Relaxed structures from a DFT study of the asymmetric 25.3° tilt grain boundary about [0001], (1 -1 0 0)/(7 -4 -3 0) in hcp Ru

They can include metastable forms and reference structures, such as a clean host or a free molecule. Learned potentials proposed many of the starting structures, and made any amorphous part.

A form of the boundary (Ru528), relaxed in r2SCAN:
528
Lattice="8.5247 0 -0.0036 0 16.3365 -0.0089 -4.2408 -2.6384 51.8169" pbc="T T T"
Ru 1.066 2.048 0.395
Ru 5.328 2.048 0.395
Ru 1.065 4.771 0.404
Ru 5.328 4.771 0.404
Ru 1.066 7.491 0.395
Ru 5.328 7.491 0.395
Ru 1.065 10.204 0.376
Ru 5.328 10.204 0.376
Ru 1.066 12.926 0.37
Ru 5.328 12.926 0.37
Ru 1.066 15.653 0.385
Ru 5.328 15.653 0.385
Ru 3.197 10.196 1.943
Ru 7.459 10.196 1.944
Ru 3.197 12.927 1.928
Ru 7.459 12.927 1.928
Ru 3.197 15.659 1.947
Ru 7.459 15.659 1.947
Ru 3.197 2.053 1.959
Ru 7.459 2.053 1.959
Ru 3.196 4.769 1.966
Ru 7.459 4.769 1.966
Ru 3.197 7.486 1.96
Ru 7.46 7.486 1.96
Ru 1.066 0.687 2.719
Ru 5.328 0.687 2.719
Ru 1.066 3.413 2.745
Ru 5.328 3.413 2.745
Ru 1.066 6.127 2.744
Ru 5.328 6.127 2.744
Ru 1.066 8.84 2.734
Ru 5.328 8.841 2.734
Ru 1.066 11.562 2.701
Ru 5.328 11.562 2.701
Ru 1.066 14.293 2.7
Ru 5.328 14.293 2.7
Ru 3.197 0.701 4.279
Ru 7.459 0.701 4.279
Ru 3.197 3.422 4.314
Ru 7.459 3.422 4.314
Ru 3.197 6.122 4.318
Ru 7.459 6.122 4.318
Ru 3.197 8.833 4.297
Ru 7.46 8.833 4.297
Ru 3.197 11.553 4.257
Ru 7.459 11.553 4.257
Ru 3.197 14.293 4.258
Ru 7.46 14.293 4.258
Ru 1.066 12.91 5.007
Ru 5.328 12.91 5.007
Ru 1.066 15.669 5.035
Ru 5.328 15.669 5.035
Ru 1.066 2.061 5.069
Ru 5.328 2.061 5.069
Ru 1.066 4.772 5.107
Ru 5.328 4.772 5.107
Ru 1.066 7.476 5.09
Ru 5.329 7.476 5.09
Ru 1.066 10.204 5.051
Ru 5.328 10.204 5.051
Ru 3.197 12.91 6.547
Ru 7.46 12.91 6.547
Ru 3.198 2.062 6.637
Ru 7.46 2.062 6.637
Ru 3.197 10.213 6.618
Ru 7.459 10.213 6.618
Ru 3.197 15.654 6.584
Ru 7.46 15.654 6.584
Ru 3.198 4.781 6.682
Ru 7.46 4.781 6.682
Ru 3.196 7.472 6.658
Ru 7.459 7.472 6.658
Ru 1.066 14.268 7.286
Ru 5.329 14.268 7.286
Ru 1.067 0.685 7.384
Ru 5.33 0.685 7.384
Ru 1.066 3.425 7.45
Ru 5.328 3.425 7.45
Ru 1.065 8.85 7.388
Ru 5.327 8.85 7.388
Ru 1.066 11.582 7.409
Ru 5.329 11.582 7.409
Ru 1.066 6.123 7.507
Ru 5.328 6.123 7.507
Ru 3.197 14.208 8.819
Ru 7.459 14.208 8.819
Ru 3.197 0.7 8.935
Ru 7.46 0.7 8.935
Ru 3.197 8.845 8.925
Ru 7.459 8.845 8.925
Ru 3.198 3.427 9.049
Ru 7.46 3.427 9.049
Ru 3.196 11.569 8.973
Ru 7.458 11.569 8.973
Ru 3.196 6.121 9.125
Ru 7.458 6.121 9.125
Ru 1.066 15.585 9.562
Ru 5.328 15.585 9.562
Ru 1.065 10.205 9.699
Ru 5.327 10.205 9.699
Ru 1.066 12.954 9.737
Ru 5.329 12.954 9.737
Ru 1.067 2.066 9.771
Ru 5.329 2.066 9.771
Ru 1.066 7.56 9.772
Ru 5.328 7.56 9.773
Ru 1.066 4.746 9.921
Ru 5.328 4.746 9.922
Ru 3.201 15.453 11.001
Ru 7.463 15.453 11.002
Ru 3.198 10.224 11.19
Ru 7.46 10.224 11.19
Ru 3.198 2.001 11.315
Ru 7.46 2.001 11.315
Ru 3.195 7.646 11.341
Ru 7.458 7.646 11.341
Ru 3.195 13.018 11.373
Ru 7.458 13.018 11.374
Ru 3.198 4.78 11.532
Ru 7.46 4.78 11.532
Ru 1.067 0.506 11.839
Ru 5.33 0.506 11.839
Ru 1.063 11.658 11.993
Ru 5.326 11.658 11.993
Ru 1.064 6.417 12.075
Ru 5.327 6.417 12.075
Ru 1.067 3.071 12.273
Ru 5.329 3.071 12.273
Ru 1.066 9.039 12.361
Ru 5.328 9.039 12.361
Ru 1.062 14.318 12.815
Ru 5.324 14.318 12.815
Ru -1.069 -0.302 13.244
Ru 3.194 -0.301 13.244
Ru -1.069 11.114 13.463
Ru 3.194 11.114 13.463
Ru -1.069 6.47 13.687
Ru 3.193 6.47 13.687
Ru 1.06 4.852 13.922
Ru 5.322 4.852 13.922
Ru -1.064 2.172 13.979
Ru 3.198 2.172 13.979
Ru -1.066 13.659 14.342
Ru 3.196 13.659 14.342
Ru 1.063 0.504 14.383
Ru 5.325 0.504 14.383
Ru -1.068 8.995 14.621
Ru 3.194 8.995 14.622
Ru 1.063 12.162 14.608
Ru 5.325 12.162 14.608
Ru 1.063 7.521 14.843
Ru 5.326 7.521 14.843
Ru -1.068 4.373 15.355
Ru 3.194 4.373 15.355
Ru 1.065 2.814 15.454
Ru 5.327 2.814 15.454
Ru 1.063 14.553 15.652
Ru 5.326 14.553 15.652
Ru -1.067 -0.208 15.756
Ru 3.195 -0.208 15.756
Ru 1.062 9.921 16.048
Ru 5.325 9.921 16.048
Ru -1.067 11.483 16.033
Ru 3.195 11.483 16.033
Ru -1.068 6.851 16.316
Ru 3.194 6.851 16.316
Ru 1.063 5.318 16.536
Ru 5.325 5.318 16.536
Ru -1.067 2.172 16.85
Ru 3.196 2.172 16.85
Ru 1.064 0.648 17.019
Ru 5.326 0.648 17.019
Ru -1.068 13.892 17.11
Ru 3.195 13.892 17.11
Ru 1.064 12.359 17.291
Ru 5.326 12.359 17.291
Ru -1.067 9.244 17.462
Ru 3.195 9.244 17.462
Ru 1.064 7.713 17.623
Ru 5.326 7.713 17.623
Ru -1.067 4.651 17.935
Ru 3.195 4.651 17.935
Ru 1.063 3.087 18.084
Ru 5.326 3.087 18.084
Ru -1.067 -0.022 18.394
Ru 3.195 -0.022 18.394
Ru 1.064 14.765 18.444
Ru 5.327 14.765 18.444
Ru -1.068 11.689 18.694
Ru 3.195 11.689 18.694
Ru 1.063 10.13 18.751
Ru 5.326 10.13 18.751
Ru -1.067 7.064 19.071
Ru 3.196 7.064 19.071
Ru 1.063 5.515 19.233
Ru 5.326 5.515 19.233
Ru -1.067 2.432 19.503
Ru 3.195 2.432 19.503
Ru 1.063 0.872 19.656
Ru 5.326 0.872 19.656
Ru -1.066 14.102 19.859
Ru 3.196 14.102 19.859
Ru 1.064 12.56 19.984
Ru 5.326 12.56 19.984
Ru -1.067 9.488 20.199
Ru 3.195 9.488 20.199
Ru 1.064 7.946 20.351
Ru 5.326 7.946 20.351
Ru -1.066 4.853 20.652
Ru 3.196 4.853 20.652
Ru 1.064 3.312 20.79
Ru 5.327 3.312 20.79
Ru -1.066 0.207 21.053
Ru 3.196 0.207 21.053
Ru 1.064 14.989 21.149
Ru 5.327 14.989 21.149
Ru -1.066 11.904 21.393
Ru 3.196 11.904 21.393
Ru 1.065 10.356 21.508
Ru 5.327 10.356 21.508
Ru -1.067 7.287 21.768
Ru 3.196 7.287 21.768
Ru 1.064 5.737 21.922
Ru 5.327 5.737 21.922
Ru -1.066 2.644 22.193
Ru 3.196 2.644 22.193
Ru 1.065 1.096 22.329
Ru 5.327 1.096 22.329
Ru -1.067 14.335 22.562
Ru 3.196 14.335 22.562
Ru 1.064 12.786 22.686
Ru 5.327 12.786 22.686
Ru -1.066 9.702 22.926
Ru 3.196 9.702 22.926
Ru 1.064 8.16 23.062
Ru 5.327 8.16 23.062
Ru -1.066 5.075 23.339
Ru 3.196 5.075 23.339
Ru 1.065 3.526 23.477
Ru 5.327 3.526 23.477
Ru -1.066 0.432 23.737
Ru 3.197 0.432 23.737
Ru 1.065 -1.118 23.849
Ru 5.327 -1.118 23.849
Ru -1.066 12.13 24.099
Ru 3.196 12.13 24.099
Ru 1.065 10.58 24.222
Ru 5.327 10.58 24.222
Ru -1.066 7.501 24.482
Ru 3.197 7.501 24.482
Ru 1.065 5.953 24.626
Ru 5.327 5.953 24.626
Ru -1.065 2.868 24.893
Ru 3.197 2.868 24.893
Ru 1.065 1.317 25.023
Ru 5.328 1.317 25.023
Ru -1.065 14.563 25.26
Ru 3.197 14.563 25.26
Ru 1.065 13.013 25.384
Ru 5.327 13.013 25.384
Ru -1.065 9.922 25.636
Ru 3.197 9.922 25.636
Ru 1.065 8.376 25.774
Ru 5.327 8.376 25.774
Ru -1.065 5.294 26.04
Ru 3.197 5.294 26.04
Ru 1.065 3.747 26.178
Ru 5.327 3.747 26.178
Ru -1.066 0.657 26.43
Ru 3.197 0.657 26.43
Ru 1.065 -0.893 26.553
Ru 5.327 -0.893 26.553
Ru -1.066 12.352 26.791
Ru 3.197 12.352 26.791
Ru 1.065 10.802 26.921
Ru 5.327 10.802 26.921
Ru -1.065 7.717 27.188
Ru 3.197 7.717 27.188
Ru 1.065 6.169 27.332
Ru 5.327 6.169 27.332
Ru -1.065 3.09 27.592
Ru 3.197 3.09 27.592
Ru 1.066 1.54 27.714
Ru 5.328 1.54 27.714
Ru -1.065 14.788 27.965
Ru 3.197 14.788 27.965
Ru 1.065 13.237 28.077
Ru 5.327 13.237 28.077
Ru -1.065 10.144 28.337
Ru 3.197 10.144 28.337
Ru 1.065 8.595 28.475
Ru 5.328 8.595 28.475
Ru -1.065 5.51 28.752
Ru 3.198 5.51 28.752
Ru 1.066 3.967 28.887
Ru 5.328 3.967 28.887
Ru -1.065 0.884 29.128
Ru 3.198 0.884 29.128
Ru 1.066 -0.665 29.251
Ru 5.328 -0.665 29.251
Ru -1.065 12.574 29.484
Ru 3.197 12.574 29.484
Ru 1.066 11.026 29.62
Ru 5.328 11.026 29.62
Ru -1.065 7.933 29.892
Ru 3.197 7.933 29.892
Ru 1.066 6.383 30.046
Ru 5.328 6.383 30.046
Ru -1.065 3.314 30.306
Ru 3.197 3.314 30.306
Ru 1.066 1.766 30.421
Ru 5.328 1.766 30.421
Ru -1.065 -1.319 30.665
Ru 3.198 -1.319 30.665
Ru 1.066 13.462 30.761
Ru 5.328 13.462 30.761
Ru -1.065 10.358 31.024
Ru 3.197 10.358 31.024
Ru 1.065 8.816 31.162
Ru 5.328 8.816 31.162
Ru -1.064 5.724 31.463
Ru 3.198 5.724 31.463
Ru 1.066 4.182 31.615
Ru 5.329 4.182 31.615
Ru -1.064 1.11 31.83
Ru 3.198 1.11 31.83
Ru 1.066 -0.432 31.955
Ru 5.328 -0.432 31.955
Ru -1.064 12.798 32.158
Ru 3.199 12.798 32.158
Ru 1.067 11.238 32.311
Ru 5.329 11.238 32.311
Ru -1.064 8.155 32.58
Ru 3.198 8.155 32.58
Ru 1.066 6.606 32.742
Ru 5.329 6.606 32.742
Ru 1.067 1.981 33.12
Ru 5.33 1.981 33.12
Ru -1.064 3.54 33.063
Ru 3.199 3.54 33.063
Ru -1.065 -1.096 33.369
Ru 3.198 -1.096 33.369
Ru 1.066 13.691 33.42
Ru 5.329 13.691 33.42
Ru -1.064 10.583 33.729
Ru 3.199 10.583 33.729
Ru 1.067 9.019 33.878
Ru 5.329 9.019 33.878
Ru -1.065 5.957 34.19
Ru 3.198 5.957 34.19
Ru 1.067 4.426 34.352
Ru 5.329 4.426 34.352
Ru -1.064 1.311 34.523
Ru 3.198 1.311 34.523
Ru 1.067 -0.223 34.703
Ru 5.329 -0.223 34.703
Ru -1.064 13.022 34.795
Ru 3.198 13.022 34.795
Ru 1.066 11.497 34.964
Ru 5.329 11.497 34.964
Ru -1.063 8.352 35.277
Ru 3.199 8.352 35.277
Ru 1.068 6.819 35.498
Ru 5.33 6.819 35.498
Ru 1.067 2.186 35.781
Ru 5.329 2.186 35.781
Ru -1.063 3.749 35.765
Ru 3.2 3.749 35.765
Ru 1.067 13.878 36.058
Ru 5.329 13.878 36.058
Ru -1.064 -0.883 36.162
Ru 3.199 -0.883 36.162
Ru -1.065 10.856 36.36
Ru 3.197 10.856 36.36
Ru 1.068 9.297 36.459
Ru 5.33 9.297 36.459
Ru -1.064 6.148 36.971
Ru 3.199 6.148 36.971
Ru -1.064 1.508 37.206
Ru 3.199 1.508 37.206
Ru 1.068 4.675 37.192
Ru 5.33 4.675 37.192
Ru -1.064 13.166 37.431
Ru 3.199 13.166 37.431
Ru 1.066 0.011 37.471
Ru 5.328 0.011 37.471
Ru 1.064 11.498 37.835
Ru 5.326 11.498 37.835
Ru -1.06 8.817 37.892
Ru 3.202 8.817 37.892
Ru 1.069 7.2 38.127
Ru 5.331 7.2 38.127
Ru 1.068 2.556 38.351
Ru 5.331 2.556 38.351
Ru 1.068 13.971 38.57
Ru 5.33 13.971 38.57
Ru -1.062 -0.648 38.998
Ru 3.2 -0.648 38.998
Ru -1.066 4.631 39.452
Ru 3.196 4.631 39.452
Ru -1.067 10.599 39.541
Ru 3.195 10.599 39.541
Ru -1.065 7.253 39.739
Ru 3.197 7.252 39.739
Ru -1.064 2.012 39.821
Ru 3.199 2.012 39.821
Ru -1.068 13.164 39.974
Ru 3.194 13.164 39.974
Ru -3.198 8.89 40.282
Ru 1.064 8.889 40.282
Ru -3.196 0.651 40.44
Ru 1.066 0.652 40.44
Ru -3.196 6.024 40.472
Ru 1.066 6.024 40.472
Ru -3.198 11.669 40.499
Ru 1.064 11.669 40.499
Ru -3.198 3.446 40.623
Ru 1.064 3.446 40.624
Ru -3.201 -1.783 40.812
Ru 1.061 -1.783 40.812
Ru -1.066 8.924 41.892
Ru 3.196 8.924 41.892
Ru -1.067 6.11 42.041
Ru 3.196 6.11 42.041
Ru -1.068 11.604 42.043
Ru 3.195 11.604 42.043
Ru -1.067 0.716 42.077
Ru 3.196 0.716 42.077
Ru -1.065 3.465 42.115
Ru 3.197 3.465 42.115
Ru -1.066 -1.915 42.252
Ru 3.196 -1.915 42.252
Ru -3.196 7.549 42.689
Ru 1.066 7.549 42.689
Ru -3.196 2.101 42.84
Ru 1.066 2.101 42.84
Ru -3.199 10.243 42.765
Ru 1.064 10.243 42.765
Ru -3.197 4.825 42.889
Ru 1.065 4.825 42.889
Ru -3.198 12.97 42.878
Ru 1.064 12.97 42.878
Ru -3.197 -0.539 42.995
Ru 1.065 -0.538 42.995
Ru -1.066 7.547 44.307
Ru 3.196 7.547 44.307
Ru -1.067 2.088 44.404
Ru 3.196 2.088 44.404
Ru -1.065 4.82 44.426
Ru 3.197 4.82 44.426
Ru -1.066 10.244 44.364
Ru 3.196 10.244 44.364
Ru -1.068 12.985 44.429
Ru 3.194 12.985 44.429
Ru -1.067 -0.598 44.528
Ru 3.196 -0.598 44.528
Ru -3.198 8.889 45.132
Ru 1.064 8.889 45.132
Ru -3.198 -1.984 45.23
Ru 1.064 -1.984 45.23
Ru -3.198 3.457 45.195
Ru 1.065 3.457 45.195
Ru -3.197 6.198 45.155
Ru 1.066 6.198 45.155
Ru -3.198 11.607 45.177
Ru 1.064 11.607 45.177
Ru -3.198 0.759 45.267
Ru 1.065 0.759 45.267
Ru -1.067 6.194 46.724
Ru 3.196 6.194 46.724
Ru -1.066 8.898 46.707
Ru 3.196 8.898 46.707
Ru -1.067 11.609 46.744
Ru 3.196 11.609 46.744
Ru -1.066 -1.999 46.778
Ru 3.196 -1.999 46.778
Ru -1.066 0.76 46.807
Ru 3.196 0.76 46.807
Ru -1.066 3.465 46.762
Ru 3.196 3.465 46.762
Ru -3.198 4.837 47.517
Ru 1.065 4.837 47.517
Ru -3.197 7.547 47.496
Ru 1.065 7.547 47.496
Ru -3.197 10.248 47.5
Ru 1.065 10.248 47.5
Ru -3.197 12.969 47.534
Ru 1.065 12.969 47.534
Ru -3.198 -0.623 47.556
Ru 1.065 -0.623 47.556
Ru -3.197 2.117 47.557
Ru 1.065 2.117 47.557
Ru -1.066 -0.623 49.113
Ru 3.196 -0.623 49.113
Ru -1.067 2.108 49.113
Ru 3.196 2.108 49.113
Ru -1.066 4.829 49.08
Ru 3.196 4.829 49.08
Ru -1.067 7.542 49.069
Ru 3.196 7.543 49.069
Ru -1.066 10.257 49.069
Ru 3.196 10.257 49.069
Ru -1.066 12.983 49.094
Ru 3.196 12.983 49.094
Ru -3.197 8.901 49.848
Ru 1.065 8.901 49.848
Ru -3.197 -1.99 49.867
Ru 1.065 -1.99 49.867
Ru -3.198 0.742 49.885
Ru 1.065 0.742 49.885
Ru -3.197 3.474 49.87
Ru 1.065 3.474 49.87
Ru -3.198 6.184 49.854
Ru 1.065 6.184 49.854
Ru -3.197 11.617 49.854
Ru 1.065 11.617 49.854
Ru -1.066 -1.983 51.428
Ru 3.196 -1.983 51.428
Ru -1.066 0.744 51.444
Ru 3.196 0.744 51.444
Ru -1.066 3.466 51.437
Ru 3.196 3.466 51.437
Ru -1.066 6.179 51.418
Ru 3.196 6.179 51.418
Ru -1.066 8.899 51.41
Ru 3.197 8.899 51.41
Ru -1.066 11.622 51.418
Ru 3.196 11.622 51.418
